Relaxed structures: amorphous Sn51Zn29Zr11In9 oxide

A learned potential made each cell by melting and quenching, and DFT then relaxed it at 0 K.

A cell of the glass, with its volume free (In4O63Sn19Zn11Zr4), relaxed in r2SCAN+rVV10:
101
Lattice="10.8453 0 0 0 10.8453 0 0 0 10.8453" pbc="T T T"
Zn 5.756 5.573 0.152
O 7.947 2.953 0.445
O 7.933 0.4 0.667
O 1.196 8.195 0.812
Sn 7.266 9.418 0.848
Zr 3.236 7.096 0.919
O 2.348 3.39 0.962
O 4.62 1.426 1.051
Sn 8.776 4.682 1.052
Sn 0.652 2.489 1.229
Sn 4.156 10.378 1.437
O 2.154 0.098 1.475
In 6.611 1.84 1.644
O 4.622 5.772 1.707
O 10.095 6.267 1.769
O 8.365 8.141 1.835
O 3.98 8.475 2.193
O 10.187 3.714 2.269
O 7.456 5.369 2.436
O 0.056 1.227 2.588
O 6.148 10.007 2.55
O 2.035 6.403 2.736
Zn 0.698 7.919 2.693
O 5.484 3.062 3.045
Zn 0.37 5.208 3.091
O 0.231 9.667 3.239
Sn 5.516 5.084 3.333
O 7.71 1.567 3.436
Sn 1.654 0.198 3.547
Sn 8.013 7.122 3.472
O 3.674 10.662 3.57
Zn 9.57 2.049 3.714
O 5.996 7.119 3.919
Zn 3.81 2.636 4.038
Zr 4.909 8.955 4.037
O 1.989 2.083 4.185
O 3.707 4.735 4.169
Zn 7.576 10.628 4.159
O 0.211 7.394 4.566
O 8.285 8.814 4.583
Zn 6.64 2.555 4.788
Zr 2.53 6.176 4.863
O 0.869 4.935 4.978
O 8.697 6.057 5.033
O 6.405 4.486 5.083
O 3.423 8.074 5.133
Sn 10.328 9.247 5.079
O 9.468 0.208 5.256
O 5.981 10.073 5.335
O 9.715 2.88 5.459
O 1.341 10.102 5.601
O 4.862 2.157 5.739
In 0.977 3.036 5.856
O 7.216 1.506 6.38
In 10.461 6.273 6.375
Sn 7.412 5.392 6.502
O 3.526 5.283 6.62
Zn 7.466 8.802 6.599
O 1.55 7.102 6.837
O 9.643 8.386 6.803
Sn 9.133 1.431 6.854
Sn 2.539 8.965 6.854
Sn 5.523 0.517 6.956
O 2.608 2.532 6.979
Sn 4.34 3.489 7.242
O 3.675 10.589 7.296
O 6.993 7.097 7.412
O 0.119 2.022 7.628
O 9.107 5.148 7.593
O 6.179 4.364 7.791
O 0.859 4.81 7.832
Zn 2.096 0.958 7.928
O 6.256 9.739 7.908
O 3.65 7.781 8.084
O 8.888 0.089 8.325
Sn 2.601 5.921 8.307
O 1.359 9.788 8.404
O 5.297 1.988 8.565
O 8.563 2.711 8.588
In 10.126 9.345 8.59
Sn 10.366 3.678 8.789
O 3.493 4.134 9.037
Zn 8.023 6.818 9.111
Zr 5.142 8.675 9.31
Sn 6.863 3.333 9.417
O 9.864 7.441 9.372
O 2.502 1.099 9.838
O 7.071 8.2 10.093
Zn 9.216 0.902 10.175
O 1.956 6.262 10.182
O 4.641 6.901 10.249
O 10.655 2.261 10.318
O 7.534 5.278 10.257
O 10.241 4.853 10.444
Sn 3.681 2.624 10.49
Sn 1.595 10.13 10.523
O 10.486 10.205 10.504
O 3.319 9.119 10.573
O 5.439 3.598 10.8
Sn 0.101 6.733 10.81
O 5.531 10.02 10.829

A cell of the glass, with its volume free (In4O63Sn19Zn11Zr4), relaxed in r2SCAN+rVV10:
101
Lattice="10.7853 0 0 0 10.7853 0 0 0 10.7853" pbc="T T T"
In 5.249 7.233 0.318
O 9.724 2.211 0.367
O 4.338 5.389 0.498
O 1.506 1.96 0.559
O 4.199 2.736 0.657
Zn 5.711 3.803 0.842
O 3.109 7.814 0.784
O 6.676 9.186 0.979
O 1.224 9.791 1.005
O 4.474 10.595 1.042
Zn 8.647 9.14 1.093
Sn 8.183 5.821 1.192
Zr 0.052 0.648 1.318
Zr 0.096 3.666 1.258
Sn 2.58 5.88 1.313
Zn 3.243 1.312 1.408
O 7.282 4.177 1.925
O 6.43 6.711 1.939
O 9.098 7.435 1.921
O 1.164 7.112 2.228
O 1.85 4.241 2.287
O 9.785 4.953 2.425
Sn 2.411 8.958 2.367
O 9.526 10.297 2.446
Sn 5.688 10.06 2.556
O 10.743 2.172 2.729
O 4.383 8.555 2.905
O 2.382 0.264 2.956
O 7.069 0.575 3.133
O 3.639 5.994 3.26
Sn 10.329 6.672 3.447
Sn 5.488 6.927 3.617
O 4.31 2.307 3.76
In 3.132 3.994 3.844
Zn 7.905 4.372 3.928
O 6.789 8.764 3.982
Sn 8.509 10.09 4.114
O 1.849 8.699 4.268
O 9.857 8.448 4.496
Zn 0.035 2.121 4.576
O 6.167 5.286 4.561
O 4.84 10.66 4.563
Sn 3.048 0.902 4.739
In 6.1 1.818 4.695
O 0.851 5.757 4.764
O 7.949 2.641 4.921
O 9.009 5.798 4.851
In 2.595 6.844 5.038
O 1.929 2.678 5.091
O 9.948 0.299 5.231
O 4.697 7.453 5.419
O 7.324 0.032 5.739
O 3.495 4.871 5.838
Sn 0.528 9.258 5.755
Sn 5.792 9.3 5.827
Zn 10.448 4.879 6.11
O 1.823 10.767 6.139
O 10.197 2.859 6.247
Zn 8.618 7.025 6.349
Sn 8.649 1.509 6.52
O 3.849 1.626 6.539
Sn 5.481 5.324 6.468
O 5.773 3.324 6.589
O 1.836 7.853 6.714
O 7.081 8.131 6.703
Sn 2.678 3.383 7.018
O 9.894 8.702 7.054
O 4.311 9.605 7.133
O 7.24 5.632 7.351
O 1.121 4.513 7.694
O 9.675 5.861 7.805
Sn 3.027 0.317 7.892
O 4.779 6.499 7.937
O 7.223 1.457 8.001
Zn 0.11 2.647 8.13
Zr 3.359 7.924 8.089
O 9.665 0.618 8.157
O 1.857 1.949 8.331
Sn 5.579 2.558 8.465
Zn 6.574 7.611 8.501
O 3.89 3.676 8.603
O 9.132 3.149 8.658
Sn 9.442 9.405 8.835
O 2.275 9.613 8.896
Sn 8.14 4.901 8.956
O 4.652 0.824 9.061
O 7.474 9.355 9.129
Zr 0.404 5.952 9.19
O 2.149 6.901 9.319
O 4.973 8.57 9.546
Sn 8.499 1.514 9.739
O 6.659 3.704 9.719
O 10.456 7.884 9.723
Zn 2.804 3.253 10.245
O 7.265 6.425 10.152
Sn 5.836 10.312 10.2
Zn 1.461 8.586 10.337
O 9.563 5.1 10.533
O 9.524 10.469 10.58
O 6.866 1.13 10.724
O 1.388 4.771 10.669

A cell of the glass, with its volume free (In2O62Sn20Zn11Zr4), relaxed in r2SCAN+rVV10:
99
Lattice="10.938 0 0 0 10.938 0 0 0 10.938" pbc="T T T"
O 8.852 6.637 0.036
Zn 1.173 3.985 0.419
O 10.057 3.956 0.46
O 5.493 3.173 0.732
O 1.829 5.859 0.704
O 3.606 8.029 1
Sn 8.7 8.35 1.035
Sn 8.924 2.385 1.056
Zn 4.347 1.629 1.193
Zn 6.801 10.591 1.239
O 5.857 5.676 1.351
O 2.473 1.218 1.564
In 1.631 8.906 1.567
In 9.253 5.368 1.71
O 10.613 8.115 1.72
O 6.753 8.677 1.723
Zn 5.183 7.457 1.835
O 10.442 1.37 1.925
O 5.165 0.05 2.184
O 7.846 1.055 2.23
O 7.958 3.784 2.211
O 1.521 3.705 2.302
Sn 5.962 4.044 2.571
Sn 1.797 5.684 2.743
O 8.421 6.973 2.704
O 8.864 9.4 3.028
O 1.177 10.339 3.035
Zr 1.326 1.811 3.057
O 10.757 5.695 3.188
O 4.844 2.52 3.281
O 3.649 5.318 3.32
Sn 9.343 0.33 3.382
O 1.682 7.668 3.442
O 5.46 7.382 3.729
Sn 10.192 7.57 3.734
Sn 7.152 8.33 3.822
Zr 4.882 0.444 4.069
Zn 3.444 3.607 4.192
O 2.921 1.098 4.412
O 10.659 1.293 4.512
O 6.137 4.668 4.501
O 6.368 9.947 4.711
O 1.626 3.213 4.775
Sn 1.73 9.502 4.762
Zn 4.628 6.204 4.943
O 8.51 7.559 5.129
O 3.741 9.75 5.09
O 10.73 8.858 5.158
O 8.747 10.821 5.331
O 6.178 1.381 5.508
O 4.121 3.288 6.014
O 10.618 6.192 5.98
Sn 6.132 3.356 6.059
Sn 2.073 1.867 6.167
O 3.132 5.778 6.164
O 1.282 10.906 6.237
O 2.009 8.364 6.415
Sn 10.238 0.57 6.482
O 5.279 7.619 6.507
Sn 7.111 10.67 6.503
O 8.041 3.47 6.586
Zn 9.418 4.839 6.648
Sn 9.494 8.042 6.874
Sn 1.425 6.489 6.99
Sn 3.917 8.955 6.992
O 0.26 2.186 7.103
O 5.656 5.002 7.392
O 7.641 8.853 7.415
O 5.404 10.419 7.546
O 8.464 0.89 7.71
Sn 3.632 4.433 7.674
O 10.205 9.862 7.74
O 8.428 6.39 7.761
O 3.032 2.24 7.92
Sn 6.506 6.922 7.879
O 1.661 4.827 8.091
O 5.962 2.318 8.169
O 0.115 7.539 8.196
O 3.005 10.3 8.211
O 9.694 4.011 8.477
O 2.984 7.563 8.46
Sn 4.449 0.948 8.567
Sn 7.997 2.743 8.551
Zn 0.513 3.272 8.689
Zr 1.203 9.344 8.681
Zn 9.082 5.507 9.521
Zn 9.449 10.88 9.601
O 7.428 4.307 9.732
O 3.849 4.89 9.681
O 5.705 6.818 9.704
O 0.503 10.842 9.802
O 1.494 2.699 10.119
O 8.543 1.673 10.194
O 4.015 0.73 10.412
Zr 3.066 6.937 10.377
Sn 5.699 4.832 10.466
O 1.602 8.46 10.465
Zn 1.924 0.954 10.658
O 8.338 9.968 10.902

A cell of the glass, with its volume free (In4O63Sn19Zn11Zr4), relaxed in r2SCAN+rVV10:
101
Lattice="10.8903 0 0 0 10.8903 0 0 0 10.8903" pbc="T T T"
O 0.929 5.008 0.106
O 9.339 2.789 0.211
Sn 5.522 10.564 0.312
O 6.045 2.673 0.377
O 6.592 5.41 0.44
Sn 2.701 1.653 0.518
Zr 5.48 7.175 0.551
O 10.451 8.126 0.664
Zn 8.172 4.444 0.929
Sn 8.751 9.266 0.897
O 3.301 3.476 0.953
O 3.72 6.202 1.039
O 7.434 0.153 1.209
Sn 10.605 6.208 1.174
Sn 8.98 1.445 1.632
Zn 0.848 9.659 1.599
O 4.478 0.88 1.656
O 5.321 9.15 1.752
O 10.001 10.607 1.865
O 1.83 0.89 2.161
Sn 5.674 2.493 2.289
O 9.111 5.552 2.308
O 6.124 6.871 2.439
O 7.733 2.864 2.48
Sn 3.068 4.814 2.491
O 1.267 5.927 2.54
O 2.36 9.023 2.643
O 8.142 8.671 2.689
O 10.292 2.335 2.961
O 4.979 4.209 2.997
In 3.617 10.614 3.243
O 10.739 7.914 3.421
Zn 6.456 5.412 3.534
Sn 6.274 8.55 3.511
O 2.579 3.217 3.842
Zr 1.757 7.556 3.833
Sn 1.157 1.804 3.884
O 3.34 6.237 3.945
O 5.328 1.542 4.015
Zn 9.716 6.311 4.036
Zn 9.366 9.295 4.087
Sn 8.83 3.142 4.305
O 5.019 9.781 4.503
O 8.417 1.114 4.585
O 2.222 0.282 4.72
O 10.114 4.595 4.717
O 7.135 4.17 4.774
O 6.151 6.97 4.972
Zn 4.125 2.605 5.083
O 7.473 9.284 5.077
In 6.573 0.318 5.374
Zn 4.504 5.969 5.408
O 0.191 2.101 5.626
O 9.325 7.435 5.587
O 10.268 10.182 5.593
O 1.403 7.865 5.881
Zn 0.042 3.992 6.332
O 4.76 4.22 6.296
O 1.877 4.806 6.277
Sn 7.459 7.637 6.346
O 8.661 2.926 6.418
Sn 9.525 1.048 6.467
Zn 2.292 10.786 6.606
O 5.89 1.822 6.681
O 3.077 1.846 6.795
Sn 6.835 3.751 6.771
Sn 10.586 8.61 6.802
O 3.801 6.918 6.893
O 7.978 0.014 7.21
O 7.531 5.803 7.205
Sn 3.123 3.717 7.496
Sn 1.89 6.514 7.454
O 6.266 8.618 7.692
O 3.702 9.984 7.796
O 8.797 8.3 7.949
O 0.818 10.056 7.861
O 0.068 7.044 8.027
O 10.336 4.398 8.111
In 4.695 1.021 8.243
O 10.253 1.646 8.297
Sn 4.515 7.978 8.401
In 9.119 6.086 8.529
O 6.962 3.76 8.74
O 2.253 4.944 8.798
Sn 7.661 9.756 8.818
O 4.215 2.999 9
O 2.549 7.637 9.117
O 6.291 0.188 9.431
Sn 0.134 0.266 9.435
O 5.031 6.268 9.49
Zn 2.721 9.606 9.606
Zr 10.746 3.657 9.866
Zr 5.598 4.191 10.025
O 9.271 10.328 10.01
O 3.766 0.51 10.165
O 1.152 2.033 10.158
O 4.63 8.849 10.264
Zn 2.613 5.992 10.392
O 9.381 5.429 10.463
O 7.289 8.574 10.562
O 1.357 10.31 10.73

A cell of the glass, with its volume free (In4O63Sn19Zn11Zr4), relaxed in r2SCAN+rVV10:
101
Lattice="10.8212 0 0 0 10.8212 0 0 0 10.8212" pbc="T T T"
O 7.08 0.361 0.224
O 4.388 0.045 0.503
O 1.921 3.663 0.468
Sn 3.068 1.711 0.601
Sn 5.745 4.29 0.642
Zn 8.44 9.786 0.635
O 0.807 6.35 0.696
O 4.955 2.463 0.974
O 10.304 9.93 0.963
In 7.504 6.993 1.215
O 2.28 9.488 1.367
O 9.923 3.517 1.613
O 7.374 4.971 1.749
Zr 4.118 8.667 1.787
Sn 5.912 0.847 1.872
O 1.688 1.402 1.955
In 2.367 5.061 2.053
Zn 10.724 7.222 2.06
O 5.997 9.679 2.177
Sn 0.836 10.463 2.311
O 4.591 4.632 2.389
O 3.003 6.981 2.381
O 5.738 7.217 2.36
O 8.933 7.801 2.517
O 7.184 2.151 2.8
Zn 0.28 2.579 2.913
Sn 8.335 3.761 2.951
O 4.612 1.193 3.33
O 0.512 8.749 3.409
O 1.848 3.594 3.456
O 10.5 0.736 3.587
O 0.764 6.156 3.649
Sn 5.348 5.825 3.833
O 3.502 9.074 3.814
Zn 6.27 8.87 3.924
Zn 5.63 2.721 4.076
Sn 2.176 7.614 4.144
O 7.937 9.946 4.242
O 9.782 3.755 4.283
Sn 9.413 8.626 4.327
O 6.895 4.559 4.368
Zn 3.854 10.806 4.679
O 2.099 0.793 4.87
O 3.684 6.341 4.903
O 6.337 7.174 5.037
Sn 2.348 2.9 5.249
O 4.291 3.663 5.203
O 9.292 6.849 5.163
Sn 10.603 5.322 5.274
O 5.469 10.015 5.485
Sn 0.131 0.579 5.616
O 6.306 1.877 5.771
O 10.381 9.506 5.819
Sn 7.277 0.141 5.939
O 1.564 4.774 6.016
Zn 7.659 5.96 5.984
O 0.523 2.466 6.106
O 1.665 7.61 6.134
O 9.011 1.109 6.231
Zn 5.664 8.345 6.551
Zn 9.474 2.924 6.702
O 3.409 1.889 6.832
O 9.233 4.839 6.769
Zr 2.946 6.124 6.835
O 7.48 9.2 6.889
Sn 5.124 2.965 6.997
Zn 0.587 8.753 7.315
O 0.807 0.077 7.643
O 6.575 4.113 7.559
O 4.398 7.343 7.555
O 3.831 4.458 7.736
O 7.335 6.656 7.942
O 9.964 7.569 8.122
O 6.329 1.09 8.416
Sn 2.352 1.164 8.353
Sn 8.171 8.428 8.592
O 3.637 10.338 8.588
O 9.073 2.963 8.655
Zr 7.931 4.824 8.8
O 1.822 5.944 8.752
O 1.169 2.966 8.899
O 8.768 10.379 9.122
Sn 2.74 4.199 9.415
In 5.142 6.916 9.406
O 1.003 8.704 9.384
O 6.283 8.825 9.383
O 3.672 2.315 9.525
Sn 5.357 10.552 9.545
Sn 7.973 1.54 9.577
Sn 0.214 6.824 9.68
O 9.795 5.169 9.817
In 10.733 10.552 9.78
O 1.783 0.565 10.219
Zn 2.629 9.333 10.159
O 7.166 3.348 10.27
Zr 10.561 3.348 10.437
O 4.189 5.155 10.438
O 6.679 5.879 10.35
O 9.777 1.529 10.584
O 8.645 7.992 10.585
O 4.066 8.123 10.681

A cell of the glass, with its volume free (In2O62Sn19Zn11Zr5), relaxed in r2SCAN+rVV10:
99
Lattice="10.6495 0 0 0 10.6495 0 0 0 10.6495" pbc="T T T"
O 8.163 3.864 -0.001
O 7.08 6.595 0.123
O 0.482 8.348 0.223
Sn 7.696 1.859 0.455
O 5.906 2.795 0.579
O 10.182 5.577 0.573
Zr 2.567 7.984 0.609
O 6.733 0.095 0.65
O 1.762 1.315 0.669
O 9.706 1.966 0.68
Zr 9.034 7.323 0.83
O 3.198 3.912 1.12
O 4.223 1.014 1.451
O 4.565 8.151 1.477
Sn 9.244 4.196 1.686
O 5.698 4.998 1.777
Zn 5.323 10.004 1.767
Sn 6.118 6.938 1.933
O 2.084 9.421 1.935
Zn 0.142 9.551 1.893
O 7.552 8.359 2.02
O 1.998 6.398 2.167
Zr 4.754 3.235 2.334
Zn 1.842 4.327 2.341
O 8.302 5.829 2.399
O 9.293 10.608 2.417
Sn 2.516 0.726 2.537
O 10.085 7.844 2.649
O 8.151 2.722 2.654
O 0.145 3.612 2.79
O 2.902 2.6 3.37
In 9.974 1.668 3.542
Sn 0.69 6.642 3.633
Sn 7.971 9.671 3.555
O 6.02 9.958 3.587
O 0.966 0.471 3.753
O 5.73 2.128 3.774
O 4.386 4.526 4.002
O 6.159 7.029 3.966
O 3.557 10.381 4.001
Zn 8.12 6.387 4.289
Zn 4.717 8.737 4.433
Sn 7.389 2.74 4.675
O 8.183 0.738 4.774
O 1.669 5.136 4.869
O 9.9 5.892 4.892
Zn 1.948 9.758 4.857
Zn 4.998 0.699 4.993
O 1.176 8.009 5.014
O 3.739 7.26 5.149
O 8.384 8.383 5.082
O 9.39 2.941 5.211
Sn 3.103 3.54 5.27
O 7.029 4.686 5.259
Sn 5.212 5.832 5.313
O 1.38 2.716 5.976
Sn 10.635 4.315 6.046
Zn 10.105 8.675 5.968
O 10.313 0.027 6.149
O 4.22 2.13 6.17
O 5.312 9.704 6.244
Zn 6.936 8.598 6.546
O 7.066 2.126 6.629
O 3.826 5.003 6.606
Zr 2.248 6.823 6.569
O 2.5 10.238 6.701
O 6.354 6.708 6.854
Sn 1.136 0.997 7.106
Sn 8.679 0.992 7.055
Zn 7.595 5.111 7.219
O 1.237 5.254 7.467
O 0.567 8.01 7.459
O 9.403 4.774 7.604
O 8.187 9.714 7.639
O 10.177 2.157 7.877
In 5.375 2.556 7.856
O 3.511 7.641 7.866
Zr 4.062 9.587 7.909
O 6.384 4.288 8.473
Zn 5.252 6.798 8.498
O 2.108 1.59 8.72
O 4.994 0.636 8.815
O 5.808 8.681 8.827
O 0.18 10.634 8.912
O 7.792 1.213 9.127
Sn 10.309 8.77 9.068
Sn 0.012 5.449 9.154
O 9.39 6.972 9.261
O 4.014 3.017 9.415
Sn 7.139 9.962 9.471
O 0.98 3.782 9.825
Sn 0.362 1.815 9.857
Sn 2.923 4.592 9.925
O 1.893 6.326 9.897
O 3.182 9.625 9.936
O 4.587 5.766 9.966
Sn 3.488 1.097 10.158
O 8.736 9.142 10.335
Sn 6.312 4.698 10.437
